Relaxed surfaces of Ba5Ta4O15 (P-3m1)

Miller indices refer to the conventional cell with roughly a = 5.8 Å, c = 11.8 Å. A slab's termination, or an adsorbate's site, needn't be the most stable one. Unless it was free, the lattice is the bulk crystal's, which may come from another functional.

A (0001) slab (10 Ba, 30 O and 8 Ta atoms), relaxed in r2SCAN with the first 28 atoms held:
48
Lattice="5.7997 0 0 -2.8999 5.0227 0 0 0 37.8872" pbc="T T F"
Ba 0 0 13.019
O 2.9 0 13.019
O -1.45 2.511 13.019
O 1.45 2.511 13.019
Ta 2.9 1.674 14.249
O 1.47 0.849 15.278
O 4.33 0.849 15.278
O 2.9 3.326 15.278
Ba 0 3.348 15.523
Ta 0 0 16.736
O 0 1.64 17.591
O -1.479 4.203 17.591
O 1.479 4.203 17.591
Ba 2.9 1.674 18.137
Ba 0 3.348 19.75
O 1.421 0.82 20.296
O 4.379 0.82 20.296
O 2.9 3.382 20.296
Ta 0 0 21.151
Ba 2.9 1.674 22.364
O 0 1.697 22.609
O -1.43 4.174 22.609
O 1.43 4.174 22.609
Ta 0 3.348 23.639
Ba 0 0 24.869
O 2.9 0 24.869
O -1.45 2.511 24.869
O 1.45 2.511 24.869
Ba 0 3.348 8.137
O 1.409 0.814 8.427
O 4.39 0.814 8.427
O 2.9 3.395 8.427
Ta 0 0 9.282
Ba 2.9 1.674 10.446
O 0 1.714 10.746
O -1.415 4.166 10.746
O 1.415 4.166 10.746
Ta 0 3.348 11.804
Ta 2.9 1.674 26.083
O 1.485 0.857 27.141
O 4.315 0.857 27.141
O 2.9 3.308 27.141
Ba 0 3.348 27.441
Ta 0 0 28.606
O 0 1.627 29.461
O -1.491 4.209 29.461
O 1.491 4.209 29.461
Ba 2.9 1.674 29.75

A (0001) slab (5 Ba, 15 O and 4 Ta atoms), relaxed in r2SCAN+rVV10:
24
Lattice="5.7798 0 0 -2.8899 5.0055 0 0 0 25.9637" pbc="T T F"
Ba 0 3.337 8.116
O 1.41 0.814 8.402
O 4.37 0.814 8.402
O 2.89 3.377 8.402
Ta 0 0 9.255
Ba 2.89 1.668 10.42
O 0 1.703 10.717
O -1.415 4.154 10.717
O 1.415 4.154 10.717
Ta 0 3.337 11.774
Ba 0 0 12.982
O 2.89 0 12.982
O -1.445 2.503 12.982
O 1.445 2.503 12.982
Ta 2.89 1.668 14.19
O 1.475 0.852 15.247
O 4.305 0.852 15.247
O 2.89 3.302 15.247
Ba 0 3.337 15.544
Ta 0 0 16.708
O 0 1.628 17.562
O -1.48 4.191 17.562
O 1.48 4.191 17.562
Ba 2.89 1.668 17.848

A (0001) slab (10 Ba, 30 O and 8 Ta atoms), relaxed in r2SCAN+rVV10 with the first 28 atoms held:
48
Lattice="5.7798 0 0 -2.8899 5.0055 0 0 0 37.7452" pbc="T T F"
Ba 0 0 12.982
O 2.89 0 12.982
O -1.445 2.503 12.982
O 1.445 2.503 12.982
Ta 2.89 1.668 14.209
O 1.461 0.844 15.236
O 4.319 0.844 15.236
O 2.89 3.318 15.236
Ba 0 3.337 15.476
Ta 0 0 16.69
O 0 1.641 17.541
O -1.468 4.185 17.541
O 1.468 4.185 17.541
Ba 2.89 1.668 18.064
Ba 0 3.337 19.681
O 1.422 0.821 20.204
O 4.358 0.821 20.204
O 2.89 3.364 20.204
Ta 0 0 21.055
Ba 2.89 1.668 22.27
O 0 1.687 22.509
O -1.429 4.162 22.509
O 1.429 4.162 22.509
Ta 0 3.337 23.536
Ba 0 0 24.763
O 2.89 0 24.763
O -1.445 2.503 24.763
O 1.445 2.503 24.763
Ba 0 3.337 8.113
O 1.41 0.814 8.401
O 4.37 0.814 8.401
O 2.89 3.377 8.401
Ta 0 0 9.253
Ba 2.89 1.668 10.422
O 0 1.704 10.715
O -1.414 4.154 10.715
O 1.414 4.154 10.715
Ta 0 3.337 11.77
Ta 2.89 1.668 25.976
O 1.476 0.852 27.03
O 4.304 0.852 27.03
O 2.89 3.302 27.03
Ba 0 3.337 27.323
Ta 0 0 28.492
O 0 1.628 29.345
O -1.48 4.191 29.345
O 1.48 4.191 29.345
Ba 2.89 1.668 29.632
